Relaxed structures from a DFT study of the etch step (*Si)SiH2(OH) + HF(g) → *SiH + SiH2F(OH)(g) (HF breaking the last Si-Si back bond) on Si(111), with one H on each top Si atom

They can include metastable forms and reference structures, such as a clean host or a free molecule. Learned potentials proposed many of the starting structures, and made any amorphous part.

A slab (FH21OSi55), relaxed in r2SCAN+rVV10 with the first 27 atoms held:
78
Lattice="11.531 0 0 -5.7655 9.9861 0 0 0 27.5" pbc="T T F"
H 1.922 1.11 6
H 5.765 1.11 6
H 9.609 1.11 6
H 0 4.438 6
H 3.844 4.438 6
H 7.687 4.438 6
H -1.922 7.767 6
H 1.922 7.767 6
H 5.766 7.767 6
Si 1.922 1.11 7.496
Si 5.765 1.11 7.496
Si 9.609 1.11 7.496
Si 0 4.438 7.496
Si 3.844 4.438 7.496
Si 7.687 4.438 7.496
Si -1.922 7.767 7.496
Si 1.922 7.767 7.496
Si 5.766 7.767 7.496
Si 0 0 8.28
Si 3.844 0 8.28
Si 7.687 0 8.28
Si -1.922 3.329 8.28
Si 1.922 3.329 8.28
Si 5.766 3.329 8.28
Si -3.844 6.657 8.28
Si 0 6.657 8.28
Si 3.844 6.657 8.28
Si -1.92 3.329 10.629
Si 1.92 3.329 10.629
Si 5.766 3.331 10.63
Si -3.844 6.656 10.63
Si 0 6.66 10.629
Si 3.847 6.656 10.631
Si -5.765 9.985 10.63
Si -1.924 9.983 10.629
Si 1.922 9.983 10.628
Si 0.001 2.218 11.418
Si 3.844 2.217 11.409
Si 7.688 2.216 11.405
Si -1.92 5.549 11.415
Si 1.922 5.549 11.413
Si 5.769 5.547 11.427
Si -3.844 8.874 11.419
Si 0 8.878 11.42
Si 3.844 8.875 11.416
Si 0.001 2.218 13.771
Si 3.836 2.222 13.759
Si 7.694 2.219 13.752
Si 5.772 5.55 13.784
Si -1.918 5.55 13.765
Si 1.917 5.551 13.764
Si -3.846 8.871 13.77
Si -0.004 8.873 13.775
Si 3.849 8.873 13.767
Si 1.922 1.104 14.53
Si 5.767 1.117 14.511
Si 9.609 1.106 14.528
Si 0 4.437 14.532
Si 3.84 4.44 14.53
Si 7.7 4.43 14.527
Si -1.926 7.764 14.542
Si 1.925 7.77 14.532
Si 5.766 7.769 14.55
H 1.926 1.1 16.025
H 5.768 1.141 16.015
H 9.599 1.111 16.023
H 0.001 4.442 16.027
H 7.74 4.392 16.017
H -1.924 7.762 16.036
H 1.922 7.77 16.027
H 5.759 7.783 16.042
Si 3.788 4.414 16.873
H 5.633 3.11 17.217
H 2.72 3.499 17.351
H 3.574 5.768 17.433
O 5.264 3.948 17.512
H 6.33 5.208 17.777
F 6.843 5.998 17.848

A slab (FH21OSi55), relaxed in r2SCAN+rVV10 with the first 27 atoms held:
78
Lattice="11.531 0 0 -5.7655 9.9861 0 0 0 27.5" pbc="T T F"
H 1.922 1.11 6
H 5.765 1.11 6
H 9.609 1.11 6
H 0 4.438 6
H 3.844 4.438 6
H 7.687 4.438 6
H -1.922 7.767 6
H 1.922 7.767 6
H 5.766 7.767 6
Si 1.922 1.11 7.496
Si 5.765 1.11 7.496
Si 9.609 1.11 7.496
Si 0 4.438 7.496
Si 3.844 4.438 7.496
Si 7.687 4.438 7.496
Si -1.922 7.767 7.496
Si 1.922 7.767 7.496
Si 5.766 7.767 7.496
Si 0 0 8.28
Si 3.844 0 8.28
Si 7.687 0 8.28
Si -1.922 3.329 8.28
Si 1.922 3.329 8.28
Si 5.766 3.329 8.28
Si -3.844 6.657 8.28
Si 0 6.657 8.28
Si 3.844 6.657 8.28
Si 0 -0.001 10.63
Si -1.92 3.33 10.629
Si 1.921 3.329 10.629
Si 5.766 3.332 10.63
Si -3.843 6.657 10.63
Si 0 6.66 10.629
Si 3.847 6.657 10.631
Si -1.924 9.984 10.629
Si 1.922 9.984 10.628
Si 0.001 2.218 11.417
Si 3.844 2.218 11.41
Si 7.688 2.217 11.406
Si -1.919 5.549 11.417
Si 1.922 5.55 11.413
Si 5.769 5.548 11.427
Si -3.844 8.875 11.419
Si -0.001 8.879 11.419
Si 3.844 8.876 11.415
Si 0.001 2.218 13.769
Si 3.838 2.222 13.759
Si 7.694 2.22 13.752
Si -1.917 5.551 13.768
Si 1.92 5.551 13.764
Si 5.771 5.552 13.784
Si -3.846 8.872 13.771
Si -0.005 8.874 13.773
Si 3.847 8.875 13.765
Si 1.922 1.105 14.53
Si 5.767 1.117 14.513
Si 9.609 1.107 14.527
Si 0.003 4.437 14.531
Si 3.843 4.439 14.532
Si 7.699 4.431 14.527
Si -1.925 7.766 14.542
Si 1.924 7.771 14.53
Si 5.764 7.772 14.549
H 1.925 1.102 16.025
H 5.768 1.143 16.016
H 9.599 1.112 16.022
H 0.011 4.438 16.026
H 7.737 4.393 16.018
H -1.922 7.764 16.036
H 1.92 7.776 16.025
H 5.753 7.788 16.04
Si 3.792 4.441 16.877
H 5.659 3.188 17.292
H 2.752 3.501 17.371
H 3.532 5.798 17.408
O 5.277 4.036 17.535
H 6.334 5.304 17.771
F 6.852 6.091 17.83

A slab (FH21OSi55), relaxed in r2SCAN+rVV10 with the first 27 atoms held:
78
Lattice="11.531 0 0 -5.7655 9.9861 0 0 0 27.5" pbc="T T F"
H 1.922 1.11 6
H 5.765 1.11 6
H 9.609 1.11 6
H 0 4.438 6
H 3.844 4.438 6
H 7.687 4.438 6
H -1.922 7.767 6
H 1.922 7.767 6
H 5.766 7.767 6
Si 1.922 1.11 7.496
Si 5.765 1.11 7.496
Si 9.609 1.11 7.496
Si 0 4.438 7.496
Si 3.844 4.438 7.496
Si 7.687 4.438 7.496
Si -1.922 7.767 7.496
Si 1.922 7.767 7.496
Si 5.766 7.767 7.496
Si 0 0 8.28
Si 3.844 0 8.28
Si 7.687 0 8.28
Si -1.922 3.329 8.28
Si 1.922 3.329 8.28
Si 5.766 3.329 8.28
Si -3.844 6.657 8.28
Si 0 6.657 8.28
Si 3.844 6.657 8.28
Si 3.846 0.001 10.629
Si 7.688 -0.001 10.629
Si 1.925 3.329 10.632
Si 5.765 3.329 10.63
Si 9.607 3.326 10.628
Si 0.003 6.656 10.63
Si 3.842 6.655 10.632
Si 7.684 6.66 10.626
Si -5.764 9.982 10.627
Si 0.001 2.215 11.409
Si 3.845 2.218 11.422
Si 7.686 2.218 11.418
Si -1.924 5.549 11.403
Si 1.921 5.545 11.429
Si 5.767 5.548 11.417
Si -3.84 8.877 11.415
Si 0.001 8.875 11.415
Si 3.845 8.875 11.415
Si -1.937 5.554 13.75
Si 0.002 2.198 13.758
Si 3.846 2.229 13.774
Si 7.686 2.217 13.77
Si 1.938 5.548 13.789
Si 5.758 5.547 13.767
Si -3.841 8.88 13.766
Si 0.003 8.876 13.765
Si 3.848 8.874 13.765
Si 1.93 1.11 14.538
Si 5.765 1.107 14.534
Si 9.607 1.106 14.53
Si -0.012 4.429 14.474
Si 7.683 4.437 14.527
Si -1.919 7.768 14.526
Si 1.926 7.774 14.537
Si 5.771 7.768 14.53
Si 3.853 4.436 14.577
H 1.918 1.11 16.032
H 5.775 1.091 16.028
H 9.616 1.109 16.025
H -0.085 4.36 15.98
H 7.698 4.445 16.023
H -1.915 7.751 16.022
H 1.933 7.789 16.031
H 5.777 7.783 16.023
Si 3.98 4.46 16.932
H 0.142 5.531 16.993
H 4.987 3.449 17.338
H 4.451 5.81 17.348
O 2.563 4.062 17.656
F 0.541 6.008 17.695
H 1.942 4.78 17.837

A slab (FH21OSi55), relaxed in r2SCAN+rVV10 with the first 27 atoms held:
78
Lattice="11.531 0 0 -5.7655 9.9861 0 0 0 27.5" pbc="T T F"
H 1.922 1.11 6
H 5.765 1.11 6
H 9.609 1.11 6
H 0 4.438 6
H 3.844 4.438 6
H 7.687 4.438 6
H -1.922 7.767 6
H 1.922 7.767 6
H 5.766 7.767 6
Si 1.922 1.11 7.496
Si 5.765 1.11 7.496
Si 9.609 1.11 7.496
Si 0 4.438 7.496
Si 3.844 4.438 7.496
Si 7.687 4.438 7.496
Si -1.922 7.767 7.496
Si 1.922 7.767 7.496
Si 5.766 7.767 7.496
Si 0 0 8.28
Si 3.844 0 8.28
Si 7.687 0 8.28
Si -1.922 3.329 8.28
Si 1.922 3.329 8.28
Si 5.766 3.329 8.28
Si -3.844 6.657 8.28
Si 0 6.657 8.28
Si 3.844 6.657 8.28
Si 3.844 0 10.628
Si 7.689 0.001 10.629
Si 1.924 3.331 10.632
Si 5.766 3.33 10.63
Si 9.608 3.327 10.629
Si 0.003 6.656 10.629
Si 3.843 6.654 10.633
Si 7.684 6.657 10.628
Si -5.763 9.983 10.626
Si 0.002 2.215 11.407
Si 3.845 2.218 11.417
Si 7.686 2.219 11.419
Si -1.922 5.549 11.407
Si 1.921 5.548 11.433
Si 5.766 5.547 11.424
Si -3.841 8.875 11.416
Si 0.001 8.876 11.409
Si 3.847 8.876 11.411
Si 0.002 2.203 13.756
Si 3.84 2.236 13.769
Si 7.691 2.224 13.773
Si 5.758 5.544 13.778
Si -1.934 5.552 13.754
Si 1.93 5.555 13.795
Si -3.841 8.873 13.767
Si 0.003 8.87 13.757
Si 3.849 8.875 13.759
Si 1.928 1.106 14.529
Si 5.763 1.105 14.507
Si 9.61 1.104 14.528
Si -0.012 4.428 14.488
Si 7.687 4.442 14.54
Si -1.917 7.766 14.529
Si 1.929 7.783 14.54
Si 5.767 7.766 14.534
Si 3.843 4.443 14.581
H 1.918 1.104 16.024
H 5.767 1.063 16.008
H 9.619 1.106 16.024
H -0.083 4.353 15.993
H 7.719 4.45 16.032
H -1.91 7.758 16.024
H 1.94 7.827 16.029
H 5.767 7.779 16.028
Si 3.924 4.334 16.935
H 5.416 2.639 17.105
H 0.611 5.354 17.05
O 5.295 3.545 17.404
H 2.698 3.637 17.411
H 4.014 5.683 17.533
F 1.078 5.96 17.583
